Relaxed crystal structures

AlTe (P63/mmc), no spin, relaxed in r2SCAN+rVV10:
{"group": "P6_3/mmc", "cell": {"a": 4.08, "c": 17.404}, "sites": [["Al", "4f", "1/3", "2/3", 0.1764], ["Te", "4f", "1/3", "2/3", 0.6035]]}

KAgTe (Pnma), relaxed in r2SCAN+rVV10:
{"group": "Pnma", "cell": {"a": 8.401, "b": 4.911, "c": 8.249}, "sites": [["K", "4c", 0.0041, 0.25, 0.1919], ["Ag", "4c", 0.3288, 0.25, 0.9201], ["Te", "4c", 0.2023, 0.25, 0.5981]]}
